Relaxed crystal structures

KRh4Zn2As2 (P4/mmm), relaxed in r2SCAN:
{"group": "P4/mmm", "cell": {"a": 4.07, "c": 9.599}, "sites": [["K", "1c", 0.5, 0.5, 0], ["As", "2g", 0, 0, 0.1941], ["Rh", "4i", 0, 0.5, 0.3281], ["Zn", "1b", 0, 0, 0.5], ["Zn", "1d", 0.5, 0.5, 0.5]]}

KIr4Zn2As2 (P4/mmm), relaxed in r2SCAN:
{"group": "P4/mmm", "cell": {"a": 4.02, "c": 10.004}, "sites": [["K", "1c", 0.5, 0.5, 0], ["As", "2g", 0, 0, 0.1902], ["Ir", "4i", 0, 0.5, 0.326], ["Zn", "1b", 0, 0, 0.5], ["Zn", "1d", 0.5, 0.5, 0.5]]}

ZnTaSi2N4 (P-6m2), relaxed in r2SCAN:
{"group": "P-6m2", "cell": {"a": 2.932, "c": 12.377}, "sites": [["Ta", "1a", 0, 0, 0], ["N", "2h", "1/3", "2/3", 0.1027], ["Si", "2h", "1/3", "2/3", 0.24], ["N", "2i", "2/3", "1/3", 0.2841], ["Zn", "1f", "2/3", "1/3", 0.5]]}

CsIr6Zn4As2 (P4/mmm), relaxed in r2SCAN:
{"group": "P4/mmm", "cell": {"a": 3.979, "c": 14.462}, "sites": [["Cs", "1c", 0.5, 0.5, 0], ["As", "2g", 0, 0, 0.1599], ["Ir", "4i", 0, 0.5, 0.2564], ["Zn", "2g", 0, 0, 0.3835], ["Zn", "2h", 0.5, 0.5, 0.3757], ["Ir", "2e", 0, 0.5, 0.5]]}

CsIr8Zn2Al4As2 (P4/mmm), relaxed in r2SCAN:
{"group": "P4/mmm", "cell": {"a": 4.155, "c": 16.415}, "sites": [["Cs", "1c", 0.5, 0.5, 0], ["As", "2g", 0, 0, 0.1348], ["Ir", "4i", 0, 0.5, 0.2166], ["Al", "2g", 0, 0, 0.3156], ["Zn", "2h", 0.5, 0.5, 0.3077], ["Ir", "4i", 0, 0.5, 0.4081], ["Al", "1b", 0, 0, 0.5], ["Al", "1d", 0.5, 0.5, 0.5]]}

CsIr10Zn4Al4As2 (P4/mmm), relaxed in r2SCAN:
{"group": "P4/mmm", "cell": {"a": 4.18, "c": 19.339}, "sites": [["Cs", "1c", 0.5, 0.5, 0], ["As", "2g", 0, 0, 0.1152], ["Ir", "4i", 0, 0.5, 0.1823], ["Zn", "2g", 0, 0, 0.2665], ["Zn", "2h", 0.5, 0.5, 0.2595], ["Ir", "4i", 0, 0.5, 0.3463], ["Al", "2g", 0, 0, 0.4206], ["Al", "2h", 0.5, 0.5, 0.4199], ["Ir", "2e", 0, 0.5, 0.5]]}

NaIr5Zn2Al2As (P4/nmm), relaxed in r2SCAN:
{"group": "P4/nmm", "origin": 1, "cell": {"a": 4.174, "c": 19.029}, "sites": [["Na", "2c", 0, 0.5, 0.9409], ["As", "2c", 0, 0.5, 0.1037], ["Ir", "4f", 0, 0, 0.1759], ["Zn", "2c", 0, 0.5, 0.2614], ["Zn", "2c", 0, 0.5, 0.7448], ["Ir", "4f", 0, 0, 0.3434], ["Al", "2c", 0, 0.5, 0.4192], ["Al", "2c", 0, 0.5, 0.5818], ["Ir", "2b", 0, 0, 0.5]]}

NaRu5Zn2Al2As (P4/nmm), relaxed in r2SCAN:
{"group": "P4/nmm", "origin": 1, "cell": {"a": 4.194, "c": 18.755}, "sites": [["Na", "2c", 0, 0.5, 0.9432], ["As", "2c", 0, 0.5, 0.1084], ["Ru", "4f", 0, 0, 0.1764], ["Zn", "2c", 0, 0.5, 0.2625], ["Zn", "2c", 0, 0.5, 0.744], ["Ru", "4f", 0, 0, 0.3416], ["Al", "2c", 0, 0.5, 0.4208], ["Al", "2c", 0, 0.5, 0.5792], ["Ru", "2b", 0, 0, 0.5]]}

NaIr5Zn2Al2As (I4/mmm), relaxed in r2SCAN:
{"group": "I4/mmm", "cell": {"a": 4.178, "c": 37.993}, "sites": [["Ir", "4c", 0, 0.5, 0], ["Al", "4e", 0, 0, 0.0405], ["Al", "4e", 0, 0, 0.4592], ["Ir", "8g", 0, 0.5, 0.0783], ["Zn", "4e", 0, 0, 0.1193], ["Zn", "4e", 0, 0, 0.3777], ["Ir", "8g", 0, 0.5, 0.162], ["As", "4e", 0, 0, 0.1981], ["Na", "4e", 0, 0, 0.2795]]}

NaIr5Zn2Al2As (P4/nmm), relaxed in r2SCAN:
{"group": "P4/nmm", "origin": 1, "cell": {"a": 3.975, "c": 21.455}, "sites": [["Na", "2c", 0, 0.5, 0.9494], ["As", "2c", 0, 0.5, 0.0954], ["Zn", "4f", 0, 0, 0.172], ["Ir", "2c", 0, 0.5, 0.2557], ["Ir", "2c", 0, 0.5, 0.7449], ["Al", "4f", 0, 0, 0.3305], ["Ir", "2c", 0, 0.5, 0.4154], ["Ir", "2c", 0, 0.5, 0.5897], ["Ir", "2b", 0, 0, 0.5]]}
